Relaxed surfaces of MnSi (P213)

Miller indices refer to the conventional cell with roughly a = 4.6 Å. A slab's termination, or an adsorbate's site, needn't be the most stable one. Unless it was free, the lattice is the bulk crystal's, which may come from another functional.

A (110) slab (12 Mn and 12 Si atoms, net moment 20.4 μB), relaxed in RPBE:
24
Lattice="4.546 0 0 0 6.4291 0 0 0 23.5405" pbc="T T F"
Si 1.565 1.22 7.05
Si 0.66 5.415 7.706
Mn 3.849 0.925 7.764
Mn 2.919 4.895 8.388
Mn 0.65 3.138 8.525
Si 2.981 2.639 9.295
Mn 1.662 0.712 9.405
Si 3.862 0.001 9.993
Si 1.586 4.813 10.338
Si 0.705 2.21 10.975
Mn 3.935 4.095 10.977
Mn 2.906 1.624 11.682
Mn 0.632 6.413 11.859
Mn 1.662 3.942 12.564
Si 2.978 5.826 12.565
Si 3.859 3.224 13.203
Si 1.589 1.607 13.547
Mn 3.935 0.895 14.135
Si 0.708 5.397 14.245
Mn 2.923 4.898 15.016
Mn 0.646 3.141 15.153
Mn 1.576 0.682 15.776
Si 2.933 2.621 15.835
Si 3.838 0.388 16.49

A (110) slab with C added as an adsorbate (1 C, 24 Mn and 24 Si atoms, net moment 39.2 μB), relaxed in RPBE with the first 24 atoms held:
49
Lattice="4.546 6.4291 0 -4.546 6.4291 0 0 0 23.5405" pbc="T T F"
Si -2.981 7.649 5.8
Si 1.565 7.649 5.8
Si 0.66 5.415 6.456
Mn -0.697 7.354 6.514
Mn 3.849 7.354 6.514
Si 0.66 11.844 6.456
Mn -1.627 4.895 7.138
Mn 2.919 4.895 7.138
Mn 0.65 3.138 7.275
Mn 0.65 9.567 7.275
Si -1.565 2.639 8.045
Si -1.565 9.068 8.045
Mn -2.885 7.142 8.155
Mn 1.662 7.142 8.155
Si -0.684 6.43 8.743
Si 3.862 6.43 8.743
Si -2.96 4.813 9.088
Si 1.586 4.813 9.088
Si 0.705 2.21 9.725
Mn -0.611 4.095 9.727
Si 0.705 8.639 9.725
Mn -0.611 10.524 9.727
Mn -1.641 8.053 10.432
Mn 2.906 8.053 10.432
Mn -3.925 6.412 10.609
Mn 0.633 6.41 10.612
Mn 1.666 3.943 11.316
Si -1.574 5.822 11.301
Si 2.979 5.837 11.325
Mn 1.651 10.375 11.32
Si -0.714 3.234 11.94
Si -0.67 9.635 11.949
Si -2.966 8.024 12.27
Si 1.584 8.046 12.313
Mn -0.618 7.309 12.887
Mn -0.635 0.904 12.959
Si 0.696 5.385 12.982
Si 0.706 11.85 13.001
Mn 2.885 4.806 13.659
Mn -1.615 4.942 13.745
Mn 0.614 3.115 13.83
Mn 0.645 9.605 13.933
Mn -2.998 7.192 14.51
Si -1.615 9.04 14.503
Mn 1.627 7.033 14.582
Si -1.645 2.75 14.674
C -0.185 1.615 14.873
Si 4.029 6.169 15.218
Si -0.749 6.811 15.255

A (110) slab with O added as an adsorbate (24 Mn, 1 O and 24 Si atoms, net moment 40.7 μB), relaxed in RPBE with the first 24 atoms held:
49
Lattice="4.546 6.4291 0 -4.546 6.4291 0 0 0 23.5405" pbc="T T F"
Si -2.981 7.649 5.8
Si 1.565 7.649 5.8
Si 0.66 5.415 6.456
Mn -0.697 7.354 6.514
Mn 3.849 7.354 6.514
Si 0.66 11.844 6.456
Mn -1.627 4.895 7.138
Mn 2.919 4.895 7.138
Mn 0.65 3.138 7.275
Mn 0.65 9.567 7.275
Si -1.565 2.639 8.045
Si -1.565 9.068 8.045
Mn -2.885 7.142 8.155
Mn 1.662 7.142 8.155
Si -0.684 6.43 8.743
Si 3.862 6.43 8.743
Si -2.96 4.813 9.088
Si 1.586 4.813 9.088
Si 0.705 2.21 9.725
Mn -0.611 4.095 9.727
Si 0.705 8.639 9.725
Mn -0.611 10.524 9.727
Mn -1.641 8.053 10.432
Mn 2.906 8.053 10.432
Mn -3.911 6.413 10.619
Mn 0.629 6.414 10.603
Mn 1.659 3.938 11.315
Si -1.567 5.826 11.323
Si 2.979 5.83 11.315
Mn 1.66 10.375 11.313
Si -0.692 3.213 11.95
Si -0.682 9.652 11.949
Si -2.946 8.011 12.325
Si 1.589 8.039 12.291
Mn -0.608 0.882 12.919
Mn -0.608 7.331 12.881
Si 0.691 5.403 12.985
Si 0.707 11.828 13.026
Mn 2.895 4.861 13.688
Mn -1.622 4.89 13.771
Mn 0.658 3.162 13.873
Mn 0.658 9.574 13.897
Mn 1.571 7.11 14.507
Si -1.592 2.593 14.551
Mn -2.922 7.121 14.638
Si -1.599 9.068 14.552
Si 3.679 6.555 15.226
Si -0.656 6.818 15.236
O -4.052 6.72 16.109

A (110) slab (24 Mn and 24 Si atoms, net moment 40.8 μB), relaxed in RPBE with the first 24 atoms held:
48
Lattice="4.546 6.4291 0 -4.546 6.4291 0 0 0 23.5405" pbc="T T F"
Si -2.981 7.649 5.8
Si 1.565 7.649 5.8
Si 0.66 5.415 6.456
Mn -0.697 7.354 6.514
Mn 3.849 7.354 6.514
Si 0.66 11.844 6.456
Mn -1.627 4.895 7.138
Mn 2.919 4.895 7.138
Mn 0.65 3.138 7.275
Mn 0.65 9.567 7.275
Si -1.565 2.639 8.045
Si -1.565 9.068 8.045
Mn -2.885 7.142 8.155
Mn 1.662 7.142 8.155
Si -0.684 6.43 8.743
Si 3.862 6.43 8.743
Si -2.96 4.813 9.088
Si 1.586 4.813 9.088
Si 0.705 2.21 9.725
Mn -0.611 4.095 9.727
Si 0.705 8.639 9.725
Mn -0.611 10.524 9.727
Mn -1.641 8.053 10.432
Mn 2.906 8.053 10.432
Mn -3.913 6.413 10.61
Mn 0.633 6.413 10.61
Mn 1.662 3.941 11.314
Si -1.567 5.826 11.316
Si 2.978 5.826 11.315
Mn 1.661 10.373 11.315
Si -0.689 3.224 11.952
Si -0.684 9.653 11.953
Si -2.957 8.035 12.298
Si 1.589 8.038 12.298
Mn -0.61 0.893 12.887
Mn -0.611 7.325 12.885
Si 0.709 5.4 12.996
Si 0.708 11.825 12.996
Mn -1.621 4.9 13.77
Mn 2.923 4.899 13.763
Mn 0.648 3.145 13.897
Mn 0.645 9.568 13.911
Mn -2.971 7.112 14.53
Mn 1.578 7.112 14.528
Si -1.608 2.618 14.583
Si -1.619 9.054 14.582
Si -0.706 6.823 15.241
Si 3.839 6.808 15.24
